Relaxed structures: amorphous Cu50Mo50

A learned potential made each cell by melting and quenching, and DFT then relaxed it at 0 K.

A cell of the glass, with its volume free (Cu50Mo50), relaxed in r2SCAN:
100
Lattice="11.1797 0 0 0 11.1797 0 0 0 11.1797" pbc="T T T"
Cu 8.751 0.293 0.093
Cu 7.969 2.594 0.088
Cu 5.626 7.358 0.056
Cu 6.479 0.508 0.244
Cu 3.828 5.786 0.25
Cu 7.344 9.208 0.15
Cu 10.343 2.328 0.405
Mo 0.586 8.975 0.463
Mo 3.422 3.489 1.357
Cu 5.909 5.096 1.389
Mo 10.5 6.526 1.359
Mo 1.594 1.782 1.453
Cu 7.62 6.914 1.502
Mo 1.858 6.449 1.647
Mo 10.736 11.117 1.595
Mo 3.297 8.675 1.757
Mo 9.24 8.971 1.802
Mo 4.493 0.124 1.939
Mo 6.093 2.343 1.987
Mo 8.464 4.369 1.994
Mo 0.138 4.069 2.107
Cu 5.875 8.738 2.157
Mo 9 1.798 2.705
Mo 7.668 10.843 2.687
Cu 4.223 6.262 2.806
Mo 1.908 10.535 2.835
Mo 0.309 8.568 3.194
Mo 5.123 3.937 3.642
Cu 6.748 6.001 3.606
Mo 9.406 6.325 3.588
Mo 3.469 1.511 3.743
Mo 2.377 3.848 3.704
Cu 7.539 8.286 3.762
Mo 0.52 1.679 3.946
Mo 1.029 6.064 4.016
Mo 2.803 8.006 4.243
Mo 4.581 10 4.246
Mo 6.283 1.241 4.329
Mo 10.23 10.609 4.276
Mo 7.643 3.647 4.361
Mo 10.3 3.861 4.488
Cu 5.31 7.535 4.763
Cu 3.563 5.626 5.195
Cu 7.305 10.12 5.23
Mo 8.849 1.216 5.378
Cu 9.277 8.381 5.38
Mo 1.758 10.834 5.405
Mo 4.846 2.847 5.84
Cu 5.988 5.173 5.868
Cu 8.343 5.676 5.885
Mo 0.565 8.465 5.862
Cu 2.354 2.215 5.987
Cu 1.245 4.356 6.089
Cu 10.646 6.073 6.133
Mo 4.181 0.315 6.248
Cu 7.178 7.651 6.327
Mo 11.076 1.731 6.604
Cu 7.245 2.749 6.827
Mo 3.21 9.051 6.811
Mo 9.621 3.673 6.93
Mo 1.936 6.872 7.045
Cu 5.727 9.338 7.039
Cu 6.632 0.461 7.064
Cu 4.716 6.836 7.055
Mo 10.52 10.482 7.218
Cu 3.512 4.599 7.393
Cu 8.143 9.66 7.451
Mo 10.007 7.882 7.934
Mo 1.943 0.412 8.048
Cu 6.917 5.866 7.96
Cu 3.964 2.124 8.247
Cu 1.691 3.187 8.176
Cu 5.675 3.865 8.243
Mo 8.986 0.986 8.333
Cu 0.264 5.101 8.333
Cu 9.111 5.678 8.563
Mo 1.296 9.225 8.768
Mo 4.318 10.795 8.791
Cu 7.036 8.031 9.037
Cu 4.532 8.211 8.967
Cu 8.042 3.499 9.053
Cu 6.285 1.677 9.173
Cu 10.706 2.84 9.223
Cu 2.482 5.879 9.325
Cu 4.984 5.872 9.357
Cu 7.001 10.548 9.352
Cu 3.621 3.845 9.844
Mo 9.648 9.583 9.812
Mo 0.227 7.078 9.927
Mo 0.044 0.364 10.055
Cu 2.091 2.003 10.156
Cu 7.233 5.457 10.467
Cu 2.795 7.914 10.549
Cu 8.829 7.3 10.599
Cu 5.8 3.525 10.759
Mo 9.8 4.777 10.803
Cu 4.332 1.498 10.861
Mo 1.094 4.355 11.009
Mo 4.771 9.798 11.018
Mo 2.362 10.697 10.997

A cell of the glass, with its volume free (Cu50Mo50), relaxed in r2SCAN:
100
Lattice="11.1745 0 0 0 11.1745 0 0 0 11.1745" pbc="T T T"
Mo 4.412 5.179 0.035
Cu 11.077 10.581 0.332
Cu 2.205 9.611 0.434
Mo 6.189 0.517 0.521
Cu 0.913 3.005 0.492
Mo 8.718 2.967 0.651
Cu 6.992 8.904 0.779
Cu 10.734 4.957 0.943
Cu 1.767 0.723 1.009
Mo 0.446 7.519 0.964
Mo 8.693 0.075 1.109
Cu 4.796 7.459 1.217
Mo 8.78 6.661 1.275
Mo 6.797 5.116 1.635
Mo 2.279 5.228 1.602
Cu 4.414 9.78 1.693
Mo 4.759 3.489 2.033
Cu 4.25 1.004 2.183
Mo 10.588 1.642 2.215
Mo 6.968 2.077 2.305
Cu 2.315 2.562 2.364
Mo 2.424 7.963 2.449
Mo 8.923 8.747 2.617
Mo 0.115 9.72 2.613
Mo 9.004 4.22 2.892
Cu 0.52 3.995 3.029
Mo 6.585 7.535 3.019
Mo 6.57 10.412 2.958
Cu 2.575 10.607 3.115
Mo 11.031 6.724 3.235
Mo 4.348 6.081 3.317
Mo 8.946 0.009 3.794
Cu 3.273 3.868 4.14
Mo 6.172 4.655 4.241
Mo 8.522 6.392 4.264
Mo 4.203 8.62 4.261
Cu 4.672 0.065 4.383
Cu 2.712 1.495 4.439
Mo 10.149 2.235 4.585
Mo 2.074 6.133 4.638
Mo 0.419 0.146 4.718
Cu 5.127 2.356 4.718
Cu 7.604 2.558 4.674
Mo 1.481 8.802 4.767
Cu 10.621 4.786 4.998
Mo 7.345 9 5.122
Mo 10.062 8.795 5.194
Cu 1.251 3.263 5.288
Cu 6.903 0.451 5.453
Mo 5.9 6.826 5.918
Mo 2.818 10.663 6.131
Mo 8.268 4.631 6.197
Mo 4.342 4.92 6.295
Mo 0.151 6.776 6.284
Mo 5.229 9.696 6.438
Mo 9.715 10.934 6.438
Cu 3.141 2.581 6.564
Mo 3.065 7.668 6.662
Cu 8.584 2.028 6.754
Cu 4.921 1.039 6.869
Mo 8.296 7.017 6.903
Cu 1.001 1.395 6.965
Cu 10.664 3.483 7.099
Mo 6.185 3.258 7.19
Mo 1.761 4.898 7.375
Mo 0.834 9.86 7.375
Cu 8.058 9.444 7.672
Cu 7.132 0.472 7.873
Cu 9.989 5.522 8.163
Cu 10.171 8.25 8.172
Mo 5.895 8.168 8.264
Cu 10.229 1.567 8.412
Mo 6.462 5.339 8.408
Cu 3.133 0.977 8.482
Cu 8.417 3.432 8.723
Mo 1.384 7.068 8.67
Mo 2.961 9.251 8.745
Mo 3.903 3.706 8.751
Mo 3.99 6.376 8.798
Cu 5.168 10.605 8.866
Cu 1.36 2.676 9.05
Cu 5.437 1.663 9.345
Cu 9.75 10.552 9.27
Cu 8.224 7.586 9.489
Cu 1.178 0.188 9.559
Cu 10.544 3.854 9.849
Cu 8.068 1.277 9.909
Cu 0.493 9.001 9.94
Cu 7.364 10.042 9.907
Cu 10.405 6.629 10.181
Mo 1.744 5.017 10.251
Cu 8.411 5.22 10.36
Cu 4.85 8.96 10.579
Cu 10.528 1.5 10.699
Mo 6.413 3.49 10.711
Cu 6.379 6.782 10.705
Cu 3.723 0.09 10.757
Cu 2.817 7.383 10.938
Mo 3.472 2.689 11.037
Cu 9.425 8.887 11.134

A cell of the glass, with its volume free (Cu50Mo50), relaxed in r2SCAN:
100
Lattice="11.1681 0 0 0 11.1681 0 0 0 11.1681" pbc="T T T"
Cu 7.205 7.067 0.066
Cu 9.633 6.302 0.279
Cu 7.842 2.76 0.364
Mo 1.201 6.214 0.442
Cu 5.578 2.015 0.498
Mo 10.988 1.744 0.585
Cu 8.315 0.36 0.779
Cu 6.145 4.454 0.831
Mo 3.244 4.893 0.942
Cu 6.112 10.863 1.15
Cu 5.169 6.668 1.193
Mo 2.566 2.335 1.411
Cu 8.557 4.658 1.58
Cu 3.11 7.688 1.591
Mo 8.959 8.579 1.628
Mo 1.788 11.063 1.776
Mo 0.435 4.248 1.887
Cu 6.4 8.669 1.887
Cu 4.062 9.726 1.907
Mo 0.604 8.681 2.194
Cu 4.368 0.81 2.357
Mo 10.277 10.862 2.353
Cu 6.763 1.663 2.531
Mo 9.222 2.11 2.596
Cu 4.865 3.149 2.578
Cu 7.2 6.38 2.6
Mo 10.168 6.703 2.835
Mo 1.919 6.181 3.1
Cu 7.749 10.677 3.13
Mo 0.561 2.021 3.336
Cu 4.616 5.365 3.256
Cu 7.012 4.16 3.54
Cu 4.79 7.661 3.539
Cu 9.501 4.278 3.716
Mo 2.616 3.727 3.888
Cu 5.365 10.053 3.913
Mo 2.748 9.012 4.106
Cu 2.864 0.822 4.194
Mo 7.265 8.284 4.281
Mo 9.582 9.066 4.437
Cu 5.341 1.246 4.493
Mo 0.843 10.481 4.558
Mo 9.642 0.749 4.757
Cu 7.522 2.158 4.826
Mo 0.475 4.763 4.938
Mo 0.504 7.406 4.891
Cu 5.127 3.614 5.066
Mo 8.673 6.164 5.206
Cu 3.219 6.518 5.314
Mo 5.929 6.03 5.467
Mo 7.305 10.671 5.811
Mo 0.982 1.951 5.962
Mo 9.878 3.071 5.993
Cu 3.619 2.093 6.148
Cu 4.371 10.806 6.064
Mo 5.165 8.33 6.312
Cu 2.652 4.364 6.439
Cu 7.39 3.85 6.531
Mo 2.1 8.736 6.584
Mo 10.502 10.614 6.715
Cu 5.919 1.676 6.846
Mo 7.803 8.196 6.865
Cu 1.229 6.218 7.109
Mo 10.425 8.026 7.21
Mo 2.215 0.093 7.314
Mo 8.405 1.365 7.336
Mo 9.563 5.622 7.34
Mo 4.858 4.023 7.737
Cu 0.464 3.988 7.781
Mo 6.785 5.959 7.76
Mo 3.951 6.807 7.849
Mo 6.204 10.327 7.986
Cu 2.413 2.576 8.201
Mo 10.986 1.529 8.46
Cu 9.118 3.518 8.59
Cu 4.391 1.055 8.667
Mo 8.803 10.318 8.679
Mo 3.609 9.537 8.783
Mo 0.62 9.891 8.857
Mo 6.535 3.08 9.125
Mo 2.633 5.084 9.131
Cu 1.646 7.564 9.067
Cu 6.015 7.965 9.097
Mo 8.889 7.786 9.264
Cu 11.016 5.825 9.399
Cu 8.991 1.454 9.943
Cu 6.646 0.636 10.002
Cu 7.912 5.129 10.029
Cu 5.312 5.511 9.966
Mo 1.804 0.814 10.1
Mo 3.912 3.144 10.275
Mo 1.189 3.529 10.375
Cu 3.608 7.155 10.441
Cu 10.966 8.079 10.707
Cu 7.438 9.499 10.71
Cu 9.893 3.941 10.827
Cu 5.029 9.03 10.996
Mo 2.132 9.314 11.01
Mo 10.575 10.503 11.008
Cu 4.045 0.175 11.057

A cell of the glass, with its volume free (Cu50Mo50), relaxed in r2SCAN:
100
Lattice="11.1702 0 0 0 11.1702 0 0 0 11.1702" pbc="T T T"
Mo 3.955 4.706 0.115
Mo 6.154 6.77 0.078
Cu 7.297 8.956 0.118
Cu 3.411 1.014 0.231
Cu 5.687 11.135 0.305
Cu 8.521 5.678 0.506
Cu 5.458 2.561 0.634
Cu 8.996 1.458 0.698
Cu 3.443 9.756 0.699
Mo 3.603 7.019 1.103
Mo 10.378 3.911 1.281
Cu 7.787 3.476 1.42
Mo 1.495 5.172 1.439
Mo 1.215 8.249 1.388
Mo 9.484 8.468 1.608
Cu 5.476 8.941 1.624
Cu 7.857 10.546 1.723
Mo 10.599 10.76 1.671
Mo 5.83 4.978 1.845
Mo 0.686 1.967 1.858
Cu 6.92 1.355 1.978
Mo 3.269 2.897 1.974
Cu 7.541 6.874 2.413
Mo 2.12 11.083 2.467
Mo 10.528 6.409 2.654
Mo 4.697 0.163 3.004
Mo 3.233 8.825 3.182
Mo 9.218 2.113 3.357
Mo 3.712 4.937 3.423
Cu 5.217 7.187 3.437
Mo 5.711 2.893 3.522
Cu 1.827 6.639 3.632
Mo 0.624 4.033 3.688
Mo 8.77 4.681 3.7
Mo 0.358 8.919 3.737
Mo 6.907 9.163 3.678
Mo 9.351 10.412 3.862
Mo 2.907 2.136 4.24
Mo 0.188 0.896 4.33
Mo 7.049 0.466 4.467
Cu 6.357 5.407 4.575
Mo 8.832 7.575 4.556
Mo 2.336 10.712 4.981
Mo 4.759 9.586 5.15
Mo 10.958 6.502 5.399
Mo 7.322 3.026 5.546
Cu 2.066 8.147 5.637
Mo 10.234 3.401 5.65
Mo 4.59 3.659 5.699
Mo 1.923 4.87 5.747
Mo 5.005 0.985 5.834
Mo 4.009 6.4 5.79
Mo 10.702 9.27 6.068
Mo 9.431 0.814 6.209
Cu 1.351 2.424 6.246
Mo 6.315 7.62 6.196
Mo 7.869 9.654 6.218
Mo 8.563 5.447 6.255
Cu 0.821 0.271 6.98
Cu 3.296 10.841 7.283
Mo 7.241 0.774 7.367
Cu 3.346 2.105 7.438
Mo 6.255 5.25 7.423
Cu 9.093 7.598 7.385
Cu 3.702 8.451 7.54
Cu 10.879 5.071 7.6
Cu 1.942 6.686 7.612
Cu 5.62 9.796 7.66
Mo 8.387 3.248 7.795
Cu 5.736 2.764 7.939
Cu 1.375 9.25 7.892
Mo 3.874 4.703 8.016
Cu 10.858 2.308 8.099
Cu 1.598 3.742 8.355
Cu 9.276 9.818 8.353
Cu 11.071 7.304 8.736
Mo 6.792 7.536 8.758
Cu 4.995 0.598 8.978
Cu 8.734 5.647 9.062
Cu 0.004 11.002 9.113
Cu 9.06 1.059 9.187
Cu 1.894 1.365 9.19
Mo 4.352 6.708 9.298
Cu 7.105 10.438 9.445
Cu 3.075 10.468 9.542
Cu 4.04 2.688 9.738
Cu 10.844 4.333 9.866
Cu 6.915 1.79 10.025
Mo 6.382 4.566 10.029
Mo 1.826 5.774 10.074
Cu 8.987 7.853 10.06
Mo 2.273 8.169 10.078
Cu 5.046 9.118 10.082
Cu 8.739 3.399 10.348
Cu 10.948 1.823 10.54
Cu 11.019 9.032 10.498
Cu 9.137 10.434 10.752
Cu 1.764 3.162 10.855
Cu 1.316 10.94 11.14
Cu 10.771 6.542 11.162

A cell of the glass, with its volume free (Cu50Mo50), relaxed in r2SCAN:
100
Lattice="11.1728 0 0 0 11.1728 0 0 0 11.1728" pbc="T T T"
Mo 8.337 2.961 0.001
Mo 0.027 2.912 0.248
Mo 4.209 4.907 0.496
Mo 10.493 7.31 0.479
Cu 4.05 7.557 0.696
Mo 6.063 9.293 0.734
Mo 8.659 9.881 0.79
Mo 3.048 9.88 0.987
Mo 1.74 6.874 1.273
Cu 8.649 5.496 1.39
Mo 0.384 9.783 1.435
Mo 4.824 0.508 1.708
Mo 10.195 1.076 1.702
Cu 10.977 5.044 1.732
Mo 6.201 6.628 1.776
Mo 7.409 1.005 1.856
Cu 6.588 4.011 1.916
Mo 1.864 1.205 1.97
Mo 2.224 4.023 2.048
Mo 8.251 7.808 2.546
Mo 9.051 3.275 2.644
Mo 4.403 2.853 2.762
Cu 3.711 6.242 2.828
Mo 10.831 7.965 3.094
Mo 4.672 8.77 3.057
Mo 6.899 9.976 3.337
Mo 2.168 8.526 3.364
Mo 9.435 10.349 3.396
Mo 0.205 3.021 3.555
Cu 1.163 5.909 3.596
Cu 7.732 5.427 3.721
Mo 0.68 11.106 3.835
Mo 3.501 10.947 3.864
Cu 5.448 5.116 4.12
Cu 10.038 5.552 4.082
Cu 6.918 3.119 4.159
Cu 5.823 0.957 4.251
Mo 9.05 1.478 4.457
Mo 2.437 2.112 4.557
Cu 6.615 7.499 4.588
Mo 2.994 4.579 4.688
Cu 4.302 7.052 5.137
Cu 9.143 8.505 5.247
Cu 0.581 8.938 5.343
Cu 4.834 3.07 5.542
Cu 5.39 9.843 5.569
Cu 1.959 6.862 5.652
Cu 7.759 10.728 5.668
Mo 0.625 4.378 5.78
Cu 3.072 9.094 5.796
Mo 9.006 3.733 5.888
Cu 10.288 10.742 5.971
Cu 4.189 0.877 6.194
Cu 6.827 1.846 6.231
Mo 0.158 1.997 6.202
Mo 8.385 6.135 6.155
Cu 1.774 11.087 6.334
Cu 10.833 6.891 6.381
Mo 6.653 4.507 6.621
Cu 7.182 8.625 6.738
Cu 2.781 3.182 6.906
Cu 4.164 5.474 7.054
Cu 8.908 1.256 7.218
Cu 4.802 8.017 7.416
Cu 0.007 9.025 7.619
Cu 4.019 10.308 7.74
Cu 1.749 5.514 7.808
Cu 2.308 7.899 7.829
Cu 10.463 5.01 7.92
Cu 8.951 10.088 7.909
Mo 6.407 11.142 7.975
Cu 6.691 6.777 8.13
Cu 9.077 7.628 8.224
Mo 11.073 0.507 8.423
Cu 2.415 1.299 8.376
Mo 4.943 2.028 8.503
Mo 7.305 2.688 8.66
Cu 0.95 3.17 8.657
Cu 1.912 10.108 8.692
Cu 8.217 5.096 8.759
Cu 9.823 2.905 8.87
Cu 5.632 4.768 9.019
Cu 0.09 6.944 9.056
Mo 3.308 4.006 9.255
Mo 7.093 9.165 9.403
Cu 3.464 6.518 9.461
Cu 4.261 8.879 9.709
Mo 10.466 9.351 10.093
Mo 3.95 0.156 10.232
Mo 9.22 0.721 10.296
Cu 5.657 6.983 10.272
Cu 9.892 5.059 10.437
Mo 6.646 0.466 10.483
Mo 1.752 8.364 10.471
Mo 1.387 5.098 10.585
Mo 1.071 0.419 10.665
Mo 8.123 7.456 10.811
Cu 6.96 5.066 10.913
Mo 2.853 2.462 11.118
Mo 5.549 2.723 11.06

A cell of the glass, with its volume free (Cu50Mo50), relaxed in r2SCAN:
100
Lattice="11.158 0 0 0 11.158 0 0 0 11.158" pbc="T T T"
Cu 3.377 2.503 0.004
Cu 5.477 3.681 0.165
Mo 7.497 5.383 0.39
Mo 9.75 8.418 0.449
Cu 6.719 1.583 0.529
Mo 5.246 6.405 0.458
Mo 2.95 7.671 0.489
Mo 10.948 1.688 0.744
Cu 1.016 9.221 0.938
Cu 8.492 2.942 1.158
Cu 1.434 3.905 1.19
Mo 7.323 8.284 1.233
Cu 6.21 10.589 1.343
Cu 10.283 4.473 1.362
Mo 0.689 6.622 1.449
Mo 3.379 10.269 1.649
Mo 9.098 10.91 1.567
Cu 4.858 1.577 2.022
Cu 9.104 6.48 2.024
Cu 3.818 3.704 2.051
Cu 2.264 1.691 2.212
Cu 6.254 3.772 2.43
Mo 3.153 6.078 2.482
Mo 4.833 8.442 2.469
Mo 0.459 11 2.631
Mo 6.466 6.464 2.906
Mo 7.617 1.311 3.068
Mo 10.347 2.497 3.12
Mo 10.355 8.717 3.201
Mo 1.748 8.089 3.301
Cu 1.746 3.774 3.535
Mo 7.669 9.552 3.455
Mo 8.498 4.265 3.574
Mo 10.937 5.699 3.678
Mo 5.295 10.911 3.742
Cu 2.594 10.943 4.092
Cu 3.59 1.964 4.288
Mo 9.797 0.151 4.405
Cu 4.151 4.357 4.352
Mo 8.439 7.06 4.428
Cu 1.072 1.586 4.619
Cu 4.406 6.816 4.641
Mo 6.086 2.345 4.726
Cu 2.116 5.793 4.909
Cu 3.649 9.061 4.885
Mo 6.476 5.031 5.179
Mo 11.013 3.883 5.422
Mo 6.175 8.665 5.37
Mo 7.481 0.023 5.619
Mo 8.545 2.711 5.575
Mo 0.586 10.005 5.624
Mo 0.04 7.208 5.741
Cu 2.431 3.567 5.89
Mo 9.151 8.824 6.036
Mo 4.883 11.051 6.09
Mo 9.212 5.507 6.329
Cu 2.595 7.601 6.415
Cu 2.536 1.147 6.468
Cu 10.772 1.415 6.576
Cu 4.499 2.952 6.751
Mo 4.425 5.693 6.956
Cu 2.867 9.9 7.1
Mo 7.13 6.883 7.202
Cu 6.294 1.528 7.302
Cu 1.679 5.462 7.307
Mo 6.974 4.005 7.365
Cu 1.118 2.964 7.742
Mo 9.665 10.562 7.747
Cu 9.831 3.532 7.843
Mo 4.919 8.189 7.81
Mo 0.585 8.638 7.812
Mo 7.113 9.75 7.932
Cu 1.141 0.055 8.128
Cu 8.482 1.595 8.055
Cu 10.804 5.838 8.324
Cu 4.642 10.823 8.596
Cu 3.133 4.067 8.721
Mo 9.43 7.941 8.691
Cu 2.99 1.474 8.884
Cu 8.442 5.344 8.974
Cu 10.784 1.588 9.115
Mo 3.187 6.871 9.115
Cu 5.099 2.66 9.161
Mo 5.642 5.304 9.169
Cu 6.576 0.783 9.481
Mo 2.606 9.458 9.7
Mo 7.206 7.496 9.837
Cu 7.479 3.218 9.867
Cu 1.301 2.974 10.114
Cu 0.66 7.687 10.132
Mo 10.749 10.239 10.114
Cu 1.086 5.314 10.168
Cu 9.955 3.659 10.252
Mo 7.922 10.063 10.321
Cu 8.858 1.254 10.456
Mo 5.138 9.026 10.623
Cu 9.923 6.095 10.694
Cu 4.54 0.464 10.868
Mo 1.705 0.44 11.025
Cu 3.257 4.949 11.06
